Relaxed point defects in Mg5Te2Bi2 (P42/nmc)

Each is one defect in a periodic cell, named by the atoms that it adds and removes. Nearby atoms may have rearranged, and its site needn't be the most stable one. Unless it was free, the lattice is the bulk crystal's, which may come from another functional.

One interstitial H atom (Bi20HMg50Te20, charge +1), loosely relaxed in r2SCAN+rVV10:
91
Lattice="9.4028 -4.7014 0 4.7014 9.4028 0 0 0 26.0111" pbc="T T T"
Te 9.375 -2.348 1.531
Te 9.403 2.365 1.526
Te 4.69 7.046 1.495
Te 9.388 7.043 1.548
Te 4.726 2.342 1.551
Mg 7.031 -2.347 3.043
Mg 2.341 2.353 2.982
Mg 11.76 2.391 2.997
Mg 7.014 6.982 3.011
Mg 7.079 2.356 3.055
Bi 2.386 -0.047 4.7
Bi 11.746 0.05 4.714
Bi 7.077 0.001 4.804
Bi 7.055 4.68 4.788
Bi 11.812 4.702 4.793
Mg 2.322 2.346 6.303
Mg 4.683 -0.017 6.422
Mg 9.432 0.068 6.426
Mg 4.668 4.714 6.396
Mg 9.411 4.695 6.404
Mg 4.775 9.336 6.413
Mg 7.012 -2.352 6.49
Mg 11.716 2.365 6.65
Mg 7.065 7.02 6.611
Mg 6.912 2.36 6.662
Bi 4.431 2.356 8.245
Bi 4.724 -2.359 8.257
H 7.692 -2.383 8.312
Bi 9.301 2.377 8.261
Bi 4.691 7.031 8.257
Bi 9.591 -2.352 8.435
Mg 4.71 0.003 9.958
Mg 4.728 4.688 9.979
Mg 9.425 4.709 9.993
Mg 9.457 0.151 10.078
Mg 4.759 9.256 10.082
Te 2.409 -0.022 11.531
Te 7.056 0.003 11.467
Te 2.406 4.72 11.528
Te 7.069 4.691 11.483
Te 11.776 4.706 11.493
Mg 7.067 -2.341 13.039
Mg 7.054 2.345 13.042
Mg 2.365 2.35 13.058
Mg 11.776 2.37 13.076
Mg 7.077 7.023 13.066
Te 9.412 -2.345 14.549
Te 9.406 2.346 14.548
Te 4.727 -2.362 14.56
Te 4.715 2.348 14.561
Te 4.726 7.057 14.569
Mg 0.008 0.012 16.097
Mg 4.706 -0.008 16.094
Mg 9.408 0.001 16.094
Mg 4.708 4.7 16.098
Mg 9.41 4.689 16.096
Bi 2.357 0.001 17.777
Bi 7.057 0 17.775
Bi 2.355 4.702 17.775
Bi 7.06 4.702 17.777
Bi 11.759 4.698 17.776
Mg 7.054 -2.352 19.415
Mg 11.757 2.349 19.42
Mg 2.355 2.351 19.417
Mg 7.056 2.35 19.418
Mg 7.055 7.052 19.419
Mg 4.705 0.002 19.622
Mg 9.406 -0.001 19.622
Mg 4.706 4.702 19.622
Mg 9.408 4.701 19.625
Mg 4.704 9.4 19.622
Bi 9.404 -2.353 21.26
Bi 4.703 -2.349 21.262
Bi 9.406 2.349 21.264
Bi 4.705 2.352 21.262
Bi 4.704 7.051 21.265
Mg 7.054 -2.345 22.945
Mg 2.352 2.344 22.941
Mg 7.054 2.347 22.947
Mg 7.054 7.054 22.949
Mg 11.756 2.343 22.951
Te 2.358 0.002 24.487
Te 7.047 0 24.489
Te 2.346 4.687 24.484
Te 7.052 4.7 24.477
Te 11.753 4.703 24.474
Mg 9.402 -4.692 25.977
Mg 4.702 -0.007 26.005
Mg 9.399 0.004 25.992
Mg 4.701 4.678 25.982
Mg 9.403 4.711 25.98

One interstitial H atom (Bi20HMg50Te20, charge -1), relaxed in r2SCAN+rVV10:
91
Lattice="9.4028 -4.7014 0 4.7014 9.4028 0 0 0 26.0111" pbc="T T T"
Mg 13.719 4.703 0.351
Te 4.751 -2.367 1.475
Te 9.567 -2.22 1.539
Te 4.776 2.319 1.527
Te 9.419 2.401 1.499
Te 4.856 6.917 1.525
H 12.137 4.705 1.705
Mg 7.18 -3.012 2.719
Mg 11.877 3.017 2.713
Mg 7.115 2.305 3.091
Mg 2.466 2.415 3.107
Mg 7.167 7.032 3.068
Bi 7.028 -0.144 4.626
Bi 11.79 0.157 4.639
Bi 2.301 -0.004 4.739
Bi 7.094 4.692 4.768
Bi 11.726 4.696 5.02
Mg 9.409 -0.004 6.247
Mg 4.704 -0.013 6.323
Mg 4.703 4.724 6.343
Mg 0.035 0.003 6.494
Mg 7.055 2.229 6.494
Mg 2.377 2.464 6.485
Mg 9.348 4.683 6.527
Mg 7.07 7.057 6.601
Mg 7.08 -2.288 6.653
Mg 11.758 2.286 6.677
Bi 9.485 -2.307 8.238
Bi 4.715 2.348 8.175
Bi 4.708 -2.32 8.284
Bi 9.351 2.291 8.256
Bi 4.74 7.03 8.292
Mg 9.415 -4.672 9.917
Mg 4.675 0.048 9.917
Mg 4.738 4.651 9.915
Mg 9.402 4.675 9.915
Mg 9.408 -0.013 9.958
Te 2.347 0.019 11.49
Te 7.032 -0.005 11.475
Te 2.382 4.698 11.473
Te 7.068 4.687 11.487
Te 11.757 4.7 11.455
Mg 7.033 -2.358 12.987
Mg 7.064 2.337 13.003
Mg 2.352 2.363 13.01
Mg 11.773 2.351 12.981
Mg 7.053 7.054 12.984
Te 9.389 -2.344 14.53
Te 9.423 2.342 14.532
Te 4.71 2.352 14.543
Te 9.393 7.042 14.543
Te 4.708 7.061 14.538
Mg 9.397 -4.69 16.062
Mg 4.701 -0.004 16.059
Mg 9.405 -0.002 16.065
Mg 4.715 4.708 16.059
Mg 9.401 4.688 16.065
Bi 2.349 0.003 17.751
Bi 7.049 -0.012 17.76
Bi 2.364 4.705 17.751
Bi 7.054 4.682 17.769
Bi 11.745 4.718 17.766
Mg 7.044 -2.346 19.436
Mg 7.046 2.33 19.421
Mg 2.357 2.354 19.406
Mg 11.764 2.358 19.4
Mg 7.054 7.05 19.398
Mg 9.401 -4.693 19.602
Mg 4.694 -0.003 19.608
Mg 9.414 -0.003 19.584
Mg 4.704 4.692 19.617
Mg 9.398 4.703 19.624
Bi 9.418 -2.341 21.24
Bi 9.41 2.336 21.236
Bi 4.718 7.055 21.23
Bi 4.681 2.339 21.264
Bi 9.377 7.061 21.266
Mg 7.062 -2.322 22.935
Mg 7.058 2.343 22.937
Mg 11.778 2.325 22.925
Mg 2.331 2.26 23.018
Mg 7.027 7.141 23.015
Te 2.364 4.687 24.442
Te 7.036 4.704 24.405
Te 11.725 4.7 24.368
Te 7.042 0.01 24.475
Te 2.186 -0.001 24.623
Mg 9.392 4.71 25.939
Mg 4.644 -0.008 25.987
Mg 9.424 0.063 25.996
Mg 4.716 4.634 25.983

One interstitial H atom (Bi20HMg50Te20, atomic moments summing to 0.8 μB), relaxed in r2SCAN+rVV10:
91
Lattice="9.4028 -4.7014 0 4.7014 9.4028 0 0 0 26.0111" pbc="T T T"
Mg 13.771 4.704 0.3
Te 4.745 -2.363 1.472
Te 9.555 -2.214 1.54
Te 4.775 2.317 1.52
Te 9.419 2.399 1.494
Te 4.847 6.913 1.528
H 12.146 4.698 1.693
Mg 7.17 -3.04 2.663
Mg 11.871 3.044 2.659
Mg 7.114 2.312 3.042
Mg 7.162 7.032 3.024
Mg 2.461 2.408 3.056
Bi 7.046 -0.137 4.615
Bi 11.791 0.151 4.63
Bi 2.316 -0.005 4.732
Bi 7.095 4.695 4.762
Bi 11.728 4.696 5.014
Mg 9.415 -0.002 6.303
Mg 4.715 -0.015 6.363
Mg 2.379 2.458 6.44
Mg 4.703 4.724 6.387
Mg 0.044 0 6.52
Mg 7.048 2.235 6.453
Mg 7.08 -2.29 6.623
Mg 11.751 2.29 6.65
Mg 9.347 4.687 6.561
Mg 7.068 7.057 6.574
Bi 9.498 -2.311 8.244
Bi 4.708 2.347 8.187
Bi 4.705 -2.317 8.291
Bi 9.329 2.293 8.266
Bi 4.738 7.029 8.297
Mg 0.014 0.027 9.961
Mg 4.679 0.045 9.967
Mg 9.407 -0.015 10.003
Mg 4.734 4.654 9.963
Mg 9.403 4.679 9.961
Te 2.347 0.017 11.495
Te 7.034 -0.005 11.481
Te 2.379 4.698 11.477
Te 7.067 4.689 11.49
Te 11.759 4.701 11.458
Mg 7.034 -2.358 13.015
Mg 7.064 2.339 13.03
Mg 2.352 2.362 13.037
Mg 11.771 2.351 13.008
Mg 7.053 7.054 13.013
Te 9.389 -2.344 14.535
Te 9.422 2.342 14.537
Te 4.71 2.352 14.547
Te 9.394 7.042 14.548
Te 4.706 7.06 14.543
Mg 9.394 -4.69 16.074
Mg 4.701 -0.003 16.071
Mg 9.403 -0.002 16.077
Mg 4.713 4.708 16.071
Mg 9.398 4.688 16.078
Bi 2.348 0.001 17.752
Bi 7.048 -0.011 17.762
Bi 2.362 4.705 17.752
Bi 7.052 4.682 17.771
Bi 11.743 4.719 17.767
Mg 7.041 -2.345 19.435
Mg 7.045 2.331 19.42
Mg 2.355 2.352 19.402
Mg 11.76 2.358 19.396
Mg 7.052 7.049 19.398
Mg 9.399 -4.694 19.601
Mg 4.692 -0.003 19.609
Mg 9.413 -0.002 19.587
Mg 4.702 4.691 19.619
Mg 9.395 4.704 19.627
Bi 9.416 -2.342 21.239
Bi 9.409 2.336 21.237
Bi 4.715 7.054 21.229
Bi 4.678 2.338 21.264
Bi 9.376 7.062 21.268
Mg 7.061 -2.326 22.925
Mg 7.056 2.342 22.924
Mg 11.776 2.328 22.915
Mg 2.326 2.266 23.003
Mg 7.022 7.138 22.999
Te 2.366 4.689 24.44
Te 7.041 4.704 24.4
Te 11.733 4.699 24.374
Te 7.044 0.008 24.471
Te 2.19 0 24.617
Mg 9.393 4.712 25.916
Mg 4.649 -0.01 25.958
Mg 9.425 0.064 25.968
Mg 4.721 4.635 25.955
